Relaxed crystal structures

TiFeCo4Si2 (P4/mmm), relaxed in r2SCAN:
{"group": "P4/mmm", "cell": {"a": 4.018, "c": 5.615}, "sites": [["Fe", "1a", 0, 0, 0], ["Ti", "1d", 0.5, 0.5, 0.5], ["Si", "1c", 0.5, 0.5, 0], ["Si", "1b", 0, 0, 0.5], ["Co", "4i", 0, 0.5, 0.2453]]}

TiFeSb (F-43m), relaxed in r2SCAN:
{"group": "F-43m", "cell": {"a": 5.997}, "sites": [["Ti", "4a", 0, 0, 0], ["Sb", "4b", 0.5, 0.5, 0.5], ["Fe", "4c", 0.25, 0.25, 0.25]]}

TiFeCoSb (F-43m), relaxed in r2SCAN:
{"group": "F-43m", "cell": {"a": 6.045}, "sites": [["Ti", "4a", 0, 0, 0], ["Sb", "4b", 0.5, 0.5, 0.5], ["Fe", "4c", 0.25, 0.25, 0.25], ["Co", "4d", 0.75, 0.75, 0.75]]}

FeScTiS4 (Imma), relaxed in r2SCAN:
{"group": "Imma", "cell": {"a": 7.349, "b": 7.188, "c": 10.36}, "sites": [["Ti", "4a", 0, 0, 0], ["Sc", "4d", 0.25, 0.25, 0.75], ["Fe", "4e", 0, 0.25, 0.3771], ["S", "8h", 0, 0.9978, 0.2389], ["S", "8i", 0.2365, 0.25, 0.9984]]}

Fe3TiS4 (P-43m), relaxed in r2SCAN:
{"group": "P-43m", "cell": {"a": 5.481}, "sites": [["Ti", "1a", 0, 0, 0], ["Fe", "3d", 0.5, 0, 0], ["S", "4e", 0.2443, 0.2443, 0.2443]]}

CuFe3TiS4 (P-43m), relaxed in r2SCAN:
{"group": "P-43m", "cell": {"a": 5.406}, "sites": [["Ti", "1a", 0, 0, 0], ["Fe", "3d", 0.5, 0, 0], ["Cu", "1b", 0.5, 0.5, 0.5], ["S", "4e", 0.2535, 0.2535, 0.2535]]}

Fe3TiTe4 (P-43m), relaxed in r2SCAN:
{"group": "P-43m", "cell": {"a": 6.017}, "sites": [["Ti", "1a", 0, 0, 0], ["Fe", "3d", 0.5, 0, 0], ["Te", "4e", 0.2583, 0.2583, 0.2583]]}

CuFe2TiS4 (P-42c), relaxed in r2SCAN:
{"group": "P-42c", "cell": {"a": 5.447, "c": 10.911}, "sites": [["Ti", "2a", 0, 0, 0.25], ["Fe", "2e", 0, 0, 0], ["Fe", "2b", 0.5, 0, 0.25], ["Cu", "2d", 0, 0.5, 0.25], ["S", "8n", 0.2451, 0.2446, 0.1275]]}

MnFe2TiS4 (P-42m), relaxed in r2SCAN:
{"group": "P-42m", "cell": {"a": 5.461, "c": 5.785}, "sites": [["Ti", "1a", 0, 0, 0], ["Mn", "1c", 0, 0, 0.5], ["Fe", "2e", 0.5, 0, 0], ["S", "4n", 0.2446, 0.2446, 0.2337]]}

Co2FeTiS4 (Cm), relaxed in r2SCAN:
{"group": "Cm", "cell": {"a": 7.369, "b": 7.796, "c": 5.454, "beta": 91.96}, "sites": [["Co", "4b", 0, 0.2401, 0], ["Fe", "2a", 0.2668, 0, 0.5218], ["Ti", "2a", 0.2666, 0, 0.0389], ["S", "2a", 0.0127, 0, 0.7717], ["S", "2a", 0.5161, 0, 0.7928], ["S", "4b", 0.2592, 0.2449, 0.2679]]}

TiFeCo4Si2 (I41/amd), relaxed in r2SCAN:
{"group": "I4_1/amd", "origin": 1, "cell": {"a": 5.644, "c": 11.386}, "sites": [["Fe", "4a", 0, 0, 0], ["Ti", "4b", 0, 0, 0.5], ["Si", "8e", 0, 0, 0.2524], ["Co", "16f", 0.2434, 0.25, 0.125]]}

Ti2FeCo3Si2 (Pn-3m), relaxed in r2SCAN:
{"group": "Pn-3m", "origin": 1, "cell": {"a": 5.697}, "sites": [["Fe", "2a", 0, 0, 0], ["Co", "6d", 0, 0.5, 0.5], ["Ti", "4b", 0.25, 0.25, 0.25], ["Si", "4c", 0.75, 0.75, 0.75]]}
